Relaxed structures: P4/nmm BiOCl(001) on P21/m PbTi3O7(001)

5 cells of BiOCl(001) on 3 of PbTi3O7(001), with [100] along [010]; the film is strained by +1.5% and −2.2% in the plane and +0.8% along its normal. The learned potential PET-MAD placed the film on the substrate, for up to three pairs of terminations. DFT then relaxed up to 6 Å on each side of the interface, with the rest of the substrate held and the rest of the film rigid, and the same atoms of each slab alone.

The interface (30 Bi, 30 Cl, 114 O, 12 Pb and 36 Ti atoms), relaxed in r2SCAN+rVV10:
222
Lattice="3.8079 0 0 0 19.7543 0 0 0 56" pbc="T T F"
O 2.854 1.172 6.818
O 2.854 7.757 6.818
O 2.854 14.341 6.818
Pb 0.947 2.668 7.071
Pb 0.947 9.253 7.071
Pb 0.947 15.838 7.071
O 2.854 4.562 7.977
Ti 2.851 6.394 8.024
O 2.854 11.147 7.977
Ti 2.851 12.979 8.024
O 2.854 17.732 7.977
Ti 2.851 19.564 8.024
O 0.948 6.572 8.315
O 0.948 13.157 8.315
O 0.948 19.742 8.315
O 0.948 2.515 9.382
O 0.948 9.1 9.382
O 0.948 15.685 9.382
O 2.852 0.556 9.841
O 2.852 7.141 9.841
O 2.852 13.726 9.841
Ti 0.949 0.778 10.107
Ti 0.949 7.363 10.107
Ti 0.949 13.948 10.107
Pb 2.853 3.824 10.228
Pb 2.853 10.409 10.228
Pb 2.853 16.994 10.228
O 0.948 5.472 10.83
O 0.948 12.057 10.83
O 0.948 18.642 10.83
O 0.949 1.133 12.002
O 0.949 7.718 12.002
O 0.949 14.303 12.002
Ti 0.952 5.727 12.623
Ti 0.952 12.312 12.623
Ti 0.952 18.896 12.623
O 0.952 3.81 12.912
O 0.952 10.395 12.912
O 0.952 16.979 12.912
O 2.856 5.806 13.027
O 2.856 12.39 13.027
O 2.856 18.975 13.027
Ti 0.952 2.176 13.592
Ti 0.952 8.76 13.592
Ti 0.952 15.345 13.592
O 2.856 1.917 14.053
O 2.856 8.502 14.053
O 2.856 15.086 14.053
O 0.952 0.093 14.502
O 0.952 6.678 14.502
O 0.952 13.263 14.502
Ti 2.856 6.419 14.963
Ti 2.856 13.004 14.963
Ti 2.856 19.589 14.963
O 0.952 2.789 15.528
O 0.952 9.374 15.528
O 0.952 15.959 15.528
O 2.856 4.785 15.643
O 2.856 11.37 15.643
O 2.856 17.954 15.643
Ti 2.856 2.868 15.931
Ti 2.856 9.453 15.931
Ti 2.856 16.037 15.931
O 2.856 0.895 16.555
O 2.856 7.479 16.555
O 2.856 14.064 16.555
O 2.856 3.151 17.729
O 2.856 9.736 17.729
O 2.856 16.321 17.729
Pb 0.952 4.875 17.98
Pb 0.952 11.46 17.98
Pb 0.952 18.045 17.98
Ti 2.856 1.275 18.511
Ti 2.856 7.86 18.511
Ti 2.856 14.445 18.511
O 0.952 1.482 18.798
O 0.952 8.067 18.798
O 0.952 14.652 18.798
O 2.856 6.071 18.999
O 2.856 12.656 18.999
O 2.856 19.241 18.999
O 0.952 4.048 20.168
O 0.952 10.633 20.168
O 0.952 17.218 20.168
O 2.856 2.053 20.369
O 2.856 8.638 20.369
O 2.856 15.222 20.369
Ti 0.952 2.26 20.657
Ti 0.952 8.844 20.657
Ti 0.952 15.429 20.657
Pb 2.856 5.244 21.187
Pb 2.856 11.829 21.187
Pb 2.856 18.414 21.187
O 0.952 0.384 21.438
O 0.952 6.968 21.438
O 0.952 13.553 21.438
O 0.955 2.606 22.599
O 0.951 9.18 22.623
O 0.955 15.759 22.601
Ti 0.954 0.657 23.248
Ti 0.951 7.255 23.268
Ti 0.954 13.819 23.264
O 0.954 5.316 23.414
O 0.953 11.889 23.415
O 0.956 18.48 23.392
O 2.86 0.68 23.697
O 2.859 13.844 23.74
O 2.857 7.272 23.758
Ti 0.955 3.716 24.111
Ti 0.949 10.301 24.148
Ti 0.956 16.882 24.097
O 2.859 3.557 24.541
O 2.86 16.737 24.506
O 2.853 10.14 24.594
O 0.957 1.563 25.113
O 0.956 14.732 25.142
O 0.953 8.129 25.18
Ti 2.861 1.225 25.67
Ti 2.86 14.406 25.722
Ti 2.858 7.797 25.754
O 0.956 4.322 26
O 0.95 10.933 26.006
O 0.958 17.521 25.971
Ti 2.858 4.244 26.317
Ti 2.86 17.472 26.259
Ti 2.847 10.866 26.374
O 2.861 6.22 26.535
O 2.864 19.421 26.46
O 2.86 12.857 26.551
O 2.864 2.564 26.992
O 2.865 15.825 26.987
O 2.859 9.195 27.072
Cl 0.999 11.307 29.068
Cl 0.987 19.105 29.115
Cl 0.984 3.566 29.183
Cl 0.985 7.326 29.163
Cl 0.983 15.197 29.253
Bi 2.891 1.424 30.478
Bi 2.893 5.411 30.529
Bi 2.893 9.29 30.453
Bi 2.892 13.302 30.499
Bi 2.893 17.197 30.531
O 0.987 1.421 31.725
O 2.892 3.383 31.731
O 0.99 9.321 31.739
O 2.894 11.285 31.705
O 2.892 19.217 31.72
O 0.988 5.39 31.82
O 2.892 7.378 31.758
O 0.989 13.266 31.783
O 2.892 15.235 31.777
O 0.988 17.223 31.803
Bi 0.988 3.41 33.005
Bi 0.989 7.376 33.03
Bi 0.989 11.282 32.97
Bi 0.989 15.225 33.049
Bi 0.988 19.204 33.003
Cl 2.892 1.423 34.355
Cl 2.892 5.374 34.355
Cl 2.892 9.325 34.355
Cl 2.892 13.275 34.355
Cl 2.892 17.226 34.355
Cl 0.989 3.4 36.555
Cl 0.989 7.351 36.555
Cl 0.989 11.301 36.555
Cl 0.989 15.252 36.555
Cl 0.989 19.203 36.555
Bi 2.893 1.425 37.895
Bi 2.893 5.375 37.895
Bi 2.893 9.326 37.895
Bi 2.893 13.277 37.895
Bi 2.893 17.228 37.895
O 2.892 3.4 39.143
O 2.892 7.351 39.143
O 2.892 11.302 39.143
O 2.892 15.252 39.143
O 2.892 19.203 39.143
O 0.989 1.423 39.176
O 0.989 5.374 39.176
O 0.989 9.324 39.176
O 0.989 13.275 39.176
O 0.989 17.226 39.176
Bi 0.989 3.399 40.424
Bi 0.989 7.35 40.424
Bi 0.989 11.3 40.424
Bi 0.989 15.251 40.424
Bi 0.989 19.202 40.424
Cl 2.892 1.423 41.764
Cl 2.892 5.374 41.764
Cl 2.892 9.325 41.764
Cl 2.892 13.275 41.764
Cl 2.892 17.226 41.764
Cl 0.989 3.4 43.964
Cl 0.989 7.351 43.964
Cl 0.989 11.301 43.964
Cl 0.989 15.252 43.964
Cl 0.989 19.203 43.964
Bi 2.891 1.43 45.309
Bi 2.891 5.381 45.309
Bi 2.891 9.332 45.309
Bi 2.891 13.283 45.309
Bi 2.891 17.234 45.309
O 2.891 3.403 46.546
O 2.891 7.354 46.546
O 2.891 11.304 46.546
O 2.891 15.255 46.546
O 2.891 19.206 46.546
O 0.987 1.429 46.583
O 0.987 5.38 46.583
O 0.987 9.331 46.583
O 0.987 13.281 46.583
O 0.987 17.232 46.583
Bi 0.985 3.4 47.824
Bi 0.985 7.351 47.824
Bi 0.985 11.301 47.824
Bi 0.985 15.252 47.824
Bi 0.985 19.203 47.824
Cl 2.891 1.43 49.207
Cl 2.891 5.381 49.207
Cl 2.891 9.332 49.207
Cl 2.891 13.282 49.207
Cl 2.891 17.233 49.207

The strained slab of P4/nmm BiOCl(001) alone (30 Bi, 30 Cl and 30 O atoms), relaxed in r2SCAN+rVV10:
90
Lattice="3.8079 0 0 0 19.7543 0 0 0 33.6" pbc="T T F"
Cl 0.994 3.398 6.753
Cl 0.993 7.35 6.752
Cl 0.993 11.299 6.753
Cl 0.993 15.252 6.754
Cl 0.993 19.201 6.753
Bi 2.894 1.418 8.136
Bi 2.895 5.368 8.137
Bi 2.895 9.321 8.138
Bi 2.894 13.27 8.137
Bi 2.895 17.221 8.137
O 0.993 1.422 9.415
O 2.897 3.398 9.378
O 0.994 5.372 9.415
O 2.897 7.349 9.378
O 0.993 9.322 9.415
O 2.897 11.3 9.379
O 0.993 13.273 9.415
O 2.897 15.249 9.378
O 0.994 17.223 9.414
O 2.896 19.201 9.377
Bi 0.993 3.4 10.652
Bi 0.993 7.35 10.652
Bi 0.993 11.301 10.653
Bi 0.993 15.251 10.652
Bi 0.992 19.202 10.651
Cl 2.899 1.418 11.995
Cl 2.899 5.368 11.995
Cl 2.899 9.319 11.995
Cl 2.899 13.27 11.995
Cl 2.899 17.221 11.995
Cl 0.995 3.394 14.195
Cl 0.995 7.345 14.195
Cl 0.995 11.296 14.195
Cl 0.995 15.247 14.195
Cl 0.995 19.198 14.195
Bi 2.9 1.419 15.535
Bi 2.9 5.37 15.535
Bi 2.9 9.321 15.535
Bi 2.9 13.272 15.535
Bi 2.9 17.223 15.535
O 0.996 1.417 16.816
O 2.899 3.394 16.783
O 0.996 5.368 16.816
O 2.899 7.345 16.783
O 0.996 9.319 16.816
O 2.899 11.296 16.783
O 0.996 13.27 16.816
O 2.899 15.247 16.783
O 0.996 17.221 16.816
O 2.899 19.198 16.783
Bi 0.995 3.393 18.064
Bi 0.995 7.344 18.064
Bi 0.995 11.295 18.064
Bi 0.995 15.246 18.064
Bi 0.995 19.197 18.064
Cl 2.899 1.418 19.404
Cl 2.899 5.368 19.404
Cl 2.899 9.319 19.404
Cl 2.899 13.27 19.404
Cl 2.899 17.221 19.404
Cl 0.995 3.394 21.604
Cl 0.995 7.345 21.604
Cl 0.995 11.296 21.604
Cl 0.995 15.247 21.604
Cl 0.995 19.198 21.604
Bi 2.898 1.425 22.949
Bi 2.898 5.376 22.949
Bi 2.898 9.326 22.949
Bi 2.898 13.277 22.949
Bi 2.898 17.228 22.949
O 0.994 1.423 24.224
O 2.898 3.397 24.186
O 0.994 5.374 24.224
O 2.898 7.348 24.186
O 0.994 9.325 24.224
O 2.898 11.299 24.186
O 0.994 13.276 24.224
O 2.898 15.25 24.186
O 0.994 17.227 24.224
O 2.898 19.201 24.186
Bi 0.991 3.394 25.464
Bi 0.991 7.345 25.464
Bi 0.991 11.296 25.464
Bi 0.991 15.247 25.464
Bi 0.991 19.198 25.464
Cl 2.897 1.424 26.848
Cl 2.897 5.375 26.848
Cl 2.897 9.326 26.848
Cl 2.897 13.277 26.848
Cl 2.897 17.228 26.848

The interface (30 Bi, 30 Cl, 114 O, 12 Pb and 36 Ti atoms), relaxed in r2SCAN+rVV10:
222
Lattice="3.8079 0 0 0 19.7543 0 0 0 56" pbc="T T F"
O 0.955 0.889 6.519
O 0.955 7.474 6.519
O 0.955 14.059 6.519
O 0.955 3.872 6.998
O 0.955 10.457 6.998
O 0.955 17.042 6.998
Ti 0.956 5.826 7.246
Ti 0.956 12.411 7.246
Ti 0.956 18.995 7.246
O 2.858 5.766 7.539
O 2.858 12.35 7.539
O 2.858 18.935 7.539
Ti 0.956 2.302 7.796
Ti 0.956 8.887 7.796
Ti 0.956 15.472 7.796
O 2.858 1.983 8.378
O 2.858 8.568 8.378
O 2.858 15.153 8.378
O 0.954 6.561 9.005
O 0.954 13.146 9.005
O 0.954 19.731 9.005
Ti 2.859 6.417 9.415
Ti 2.859 13.002 9.415
Ti 2.859 19.587 9.415
O 0.954 2.863 9.796
O 0.954 9.448 9.796
O 0.954 16.033 9.796
O 2.86 4.82 10.128
O 2.86 11.405 10.128
O 2.86 17.989 10.128
Ti 2.854 2.895 10.262
Ti 2.854 9.48 10.262
Ti 2.854 16.065 10.262
O 2.855 0.94 10.925
O 2.855 7.525 10.925
O 2.855 14.11 10.925
O 2.856 3.151 12.085
O 2.856 9.736 12.085
O 2.856 16.321 12.085
Pb 0.952 4.875 12.335
Pb 0.952 11.46 12.335
Pb 0.952 18.045 12.335
Ti 2.856 1.275 12.867
Ti 2.856 7.86 12.867
Ti 2.856 14.445 12.867
O 0.952 1.482 13.154
O 0.952 8.067 13.154
O 0.952 14.652 13.154
O 2.856 6.071 13.355
O 2.856 12.656 13.355
O 2.856 19.241 13.355
O 0.952 4.048 14.524
O 0.952 10.633 14.524
O 0.952 17.218 14.524
O 2.856 2.053 14.725
O 2.856 8.638 14.725
O 2.856 15.222 14.725
Ti 0.952 2.26 15.012
Ti 0.952 8.844 15.012
Ti 0.952 15.429 15.012
Pb 2.856 5.244 15.543
Pb 2.856 11.829 15.543
Pb 2.856 18.414 15.543
O 0.952 0.384 15.794
O 0.952 6.968 15.794
O 0.952 13.553 15.794
O 0.952 2.64 16.968
O 0.952 9.225 16.968
O 0.952 15.81 16.968
Ti 0.952 0.667 17.592
Ti 0.952 7.252 17.592
Ti 0.952 13.837 17.592
O 0.952 5.335 17.88
O 0.952 11.92 17.88
O 0.952 18.504 17.88
O 2.856 0.746 17.995
O 2.856 7.33 17.995
O 2.856 13.915 17.995
Ti 0.952 3.701 18.56
Ti 0.952 10.285 18.56
Ti 0.952 16.87 18.56
O 2.856 3.442 19.021
O 2.856 10.027 19.021
O 2.856 16.611 19.021
O 0.952 1.618 19.47
O 0.952 8.203 19.47
O 0.952 14.788 19.47
Ti 2.856 1.359 19.931
Ti 2.856 7.944 19.931
Ti 2.856 14.529 19.931
O 0.952 4.314 20.496
O 0.952 10.899 20.496
O 0.952 17.484 20.496
O 2.856 6.31 20.611
O 2.856 12.895 20.611
O 2.856 19.479 20.611
Ti 2.856 4.393 20.9
Ti 2.856 10.977 20.9
Ti 2.856 17.562 20.9
O 2.857 2.401 21.521
O 2.856 8.992 21.519
O 2.856 15.584 21.516
O 2.857 4.641 22.7
O 2.857 11.227 22.701
O 2.857 17.819 22.706
Pb 0.954 6.269 23.278
Pb 0.952 12.839 23.27
Pb 0.954 19.443 23.282
Ti 2.858 2.754 23.418
Ti 2.858 9.342 23.42
Ti 2.857 15.932 23.416
O 0.954 2.982 23.694
O 0.954 9.576 23.712
O 0.953 16.164 23.731
O 2.856 14.181 24.036
O 2.857 1.013 24.117
O 2.857 7.596 24.078
O 2.858 3.521 25.227
O 2.858 10.076 25.25
O 2.857 16.637 25.27
Ti 0.954 3.721 25.506
O 0.954 5.549 25.548
Ti 0.954 10.305 25.534
O 0.954 12.128 25.562
Ti 0.952 16.896 25.554
O 0.953 18.717 25.551
Pb 2.859 0.863 26.443
Pb 2.857 7.487 26.422
Pb 2.853 14.11 26.396
O 0.955 2.345 26.719
O 0.955 8.953 26.778
O 0.953 15.59 26.844
Cl 2.889 6.056 29.445
Cl 2.89 17.984 29.398
Cl 2.887 2.162 29.511
Cl 2.885 10.094 29.455
Cl 2.889 13.969 29.536
Bi 0.986 0.18 30.824
Bi 0.985 4.112 30.822
Bi 0.983 8.101 30.806
Bi 0.985 12 30.837
Bi 0.985 15.998 30.78
O 0.985 6.113 32.041
O 0.983 14.017 32.048
O 0.984 17.953 32.039
O 2.89 0.172 32.097
O 0.984 2.146 32.072
O 2.889 4.128 32.102
O 2.886 8.084 32.073
O 0.985 10.04 32.067
O 2.888 12.019 32.115
O 2.89 15.997 32.06
Bi 2.888 2.152 33.344
Bi 2.888 6.104 33.313
Bi 2.888 14.019 33.31
Bi 2.888 17.95 33.319
Bi 2.889 10.052 33.351
Cl 0.985 0.178 34.663
Cl 0.985 4.128 34.663
Cl 0.985 8.079 34.663
Cl 0.985 12.03 34.663
Cl 0.985 15.981 34.663
Cl 2.889 2.154 36.864
Cl 2.889 6.105 36.864
Cl 2.889 10.056 36.864
Cl 2.889 14.007 36.864
Cl 2.889 17.958 36.864
Bi 0.986 0.179 38.203
Bi 0.986 4.13 38.203
Bi 0.986 8.081 38.203
Bi 0.986 12.032 38.203
Bi 0.986 15.983 38.203
O 2.89 0.177 39.485
O 0.985 2.155 39.451
O 2.89 4.128 39.485
O 0.985 6.106 39.451
O 2.89 8.079 39.485
O 0.985 10.056 39.451
O 2.89 12.03 39.485
O 0.985 14.007 39.451
O 2.89 15.981 39.485
O 0.985 17.958 39.451
Bi 2.889 2.154 40.733
Bi 2.889 6.104 40.733
Bi 2.889 10.055 40.733
Bi 2.889 14.006 40.733
Bi 2.889 17.957 40.733
Cl 0.985 0.178 42.072
Cl 0.985 4.128 42.072
Cl 0.985 8.079 42.072
Cl 0.985 12.03 42.072
Cl 0.985 15.981 42.072
Cl 2.889 2.154 44.273
Cl 2.889 6.105 44.273
Cl 2.889 10.056 44.273
Cl 2.889 14.007 44.273
Cl 2.889 17.958 44.273
Bi 0.984 0.185 45.618
Bi 0.984 4.136 45.618
Bi 0.984 8.087 45.618
Bi 0.984 12.037 45.618
Bi 0.984 15.988 45.618
O 2.888 0.183 46.892
O 0.984 2.157 46.854
O 2.888 4.134 46.892
O 0.984 6.108 46.854
O 2.888 8.085 46.892
O 0.984 10.059 46.854
O 2.888 12.036 46.892
O 0.984 14.01 46.854
O 2.888 15.987 46.892
O 0.984 17.961 46.854
Bi 2.885 2.154 48.132
Bi 2.885 6.105 48.132
Bi 2.885 10.056 48.132
Bi 2.885 14.007 48.132
Bi 2.885 17.958 48.132
Cl 0.983 0.184 49.516
Cl 0.983 4.135 49.516
Cl 0.983 8.086 49.516
Cl 0.983 12.037 49.516
Cl 0.983 15.988 49.516
